Relaxed surfaces of Cu5Pd3 (Im-3m)

Miller indices refer to the conventional cell with roughly a = 5.9 Å. A slab's termination, or an adsorbate's site, needn't be the most stable one. Unless it was free, the lattice is the bulk crystal's, which may come from another functional.

A (110) slab (15 Cu and 9 Pd atoms), relaxed in r2SCAN with the first 8 atoms held:
24
Lattice="5.1094 0 0 -1.7031 4.8172 0 0 0 24.7096" pbc="T T F"
Cu 0 0 11.312
Cu 2.555 0 11.312
Cu -0.852 2.409 11.312
Pd 1.703 2.409 11.312
Cu 0.852 1.204 13.398
Pd 3.406 1.204 13.398
Pd 0 3.613 13.398
Cu 2.555 3.613 13.398
Cu 2.555 0 7.108
Cu -0.852 2.409 7.108
Pd 0 0 7.153
Cu 1.703 2.409 7.334
Pd 3.363 1.235 9.194
Pd 0.043 3.583 9.194
Cu 0.806 1.14 9.265
Cu 2.6 3.677 9.265
Cu 1.703 2.409 15.383
Pd 0 0 15.503
Cu 2.555 0 15.515
Cu -0.852 2.409 15.515
Cu 0.961 1.359 17.468
Cu 2.445 3.458 17.468
Pd 3.499 1.139 17.576
Pd -0.093 3.679 17.576

A (211) slab (25 Cu and 15 Pd atoms), relaxed in r2SCAN with the first 16 atoms held:
40
Lattice="5.1094 0 0 0 8.3437 0 0 0 25.1188" pbc="T T F"
Cu 1.703 0 10.753
Cu 4.258 0 10.753
Pd 1.703 4.172 10.753
Cu 4.258 4.172 10.753
Pd 0 2.086 11.957
Cu 2.555 2.086 11.957
Pd 0 6.258 11.957
Cu 2.555 6.258 11.957
Cu 0.852 0 13.162
Pd 3.406 0 13.162
Cu 0.852 4.172 13.162
Cu 3.406 4.172 13.162
Pd 1.703 2.086 14.366
Cu 4.258 2.086 14.366
Pd 1.703 6.258 14.366
Cu 4.258 6.258 14.366
Pd 1.641 2.161 7.253
Cu 4.213 2.262 7.267
Cu 4.213 6.082 7.267
Pd 1.641 6.183 7.253
Pd 5.058 0 8.227
Cu 2.514 0 8.297
Cu 2.832 4.172 8.252
Cu 0.245 4.172 8.374
Cu 0.784 2.027 9.571
Pd 3.344 2.053 9.587
Cu 0.784 6.317 9.571
Pd 3.344 6.29 9.587
Cu 2.662 4.172 15.43
Cu 0.167 0 15.482
Cu 2.722 0 15.549
Pd 0.078 4.172 15.541
Cu 0.647 2.068 16.889
Pd 3.245 2.15 16.856
Pd 3.245 6.194 16.856
Cu 0.647 6.276 16.889
Cu 1.766 4.172 17.646
Cu 4.335 0 17.691
Pd 1.75 0 17.825
Cu 4.377 4.172 17.887

A (321) slab (35 Cu and 21 Pd atoms), relaxed in r2SCAN with the first 20 atoms held:
56
Lattice="5.1094 0 0 -1.7031 12.7452 0 0 0 25.3177" pbc="T T F"
Pd 1.703 0.91 11.082
Cu 4.258 0.91 11.082
Cu 0.852 7.283 11.082
Cu 3.406 7.283 11.082
Pd 1.703 5.007 11.87
Cu 4.258 5.007 11.87
Cu 0.852 11.38 11.87
Pd 3.406 11.38 11.87
Cu 0 2.731 12.659
Cu 2.555 2.731 12.659
Cu -0.852 9.104 12.659
Pd 1.703 9.104 12.659
Cu 0.852 0.455 13.447
Pd 3.406 0.455 13.447
Pd 0 6.828 13.447
Cu 2.555 6.828 13.447
Cu 0.852 4.552 14.236
Pd 3.406 4.552 14.236
Cu 0 10.924 14.236
Cu 2.555 10.924 14.236
Pd -0.079 12.247 7.277
Cu 2.451 12.198 7.44
Pd 3.517 9.917 7.926
Cu 4.156 3.653 8.04
Cu 0.993 10.083 7.989
Cu 1.644 3.596 8.262
Pd 0.143 1.441 8.641
Cu 2.737 1.375 8.579
Pd 1.727 7.746 8.746
Cu -0.845 7.64 8.797
Pd 0.199 5.44 9.44
Cu 2.787 5.525 9.396
Cu -1.022 11.828 9.521
Cu 1.534 11.872 9.617
Pd 3.313 3.18 10.32
Pd -0.014 9.555 10.282
Cu 2.543 9.587 10.258
Cu 0.729 3.156 10.426
Cu 4.349 2.281 14.972
Cu 0.956 8.703 15.025
Pd 3.503 8.696 15.006
Pd 1.78 2.271 15.052
Cu 1.437 6.34 15.819
Pd -1.62 12.723 15.772
Cu 0.938 12.65 15.762
Cu 3.957 6.337 15.933
Pd -0.07 4.107 16.578
Cu 2.479 4.173 16.614
Pd 1.811 10.443 16.737
Cu -0.755 10.484 16.669
Cu 3.379 1.84 17.191
Cu 2.602 8.024 17.231
Pd 0.067 8.134 17.264
Cu 0.805 1.863 17.379
Pd 0.185 12.434 18.083
Cu 2.726 12.515 18.095

A (100) slab (20 Cu and 12 Pd atoms), relaxed in r2SCAN with the first 16 atoms held:
32
Lattice="5.8999 0 0 0 5.8999 0 0 0 24.6048" pbc="T T F"
Pd 0 0 10.09
Pd 2.95 0 10.09
Pd 0 2.95 10.09
Cu 2.95 2.95 10.09
Cu 1.475 1.475 11.565
Cu 4.425 1.475 11.565
Cu 1.475 4.425 11.565
Cu 4.425 4.425 11.565
Cu 0 0 13.04
Pd 2.95 0 13.04
Pd 0 2.95 13.04
Pd 2.95 2.95 13.04
Cu 1.475 1.475 14.515
Cu 4.425 1.475 14.515
Cu 1.475 4.425 14.515
Cu 4.425 4.425 14.515
Pd 2.95 2.95 7.124
Pd 2.95 0 7.169
Pd 0 2.95 7.169
Cu 0 0 7.408
Cu 1.515 1.515 8.625
Cu 4.385 1.515 8.625
Cu 1.515 4.385 8.625
Cu 4.385 4.385 8.625
Cu 2.95 2.95 15.822
Pd 2.95 0 15.995
Pd 0 2.95 15.995
Pd 0 0 16.113
Cu 1.631 1.631 17.377
Cu 4.269 1.631 17.377
Cu 1.631 4.269 17.377
Cu 4.269 4.269 17.377
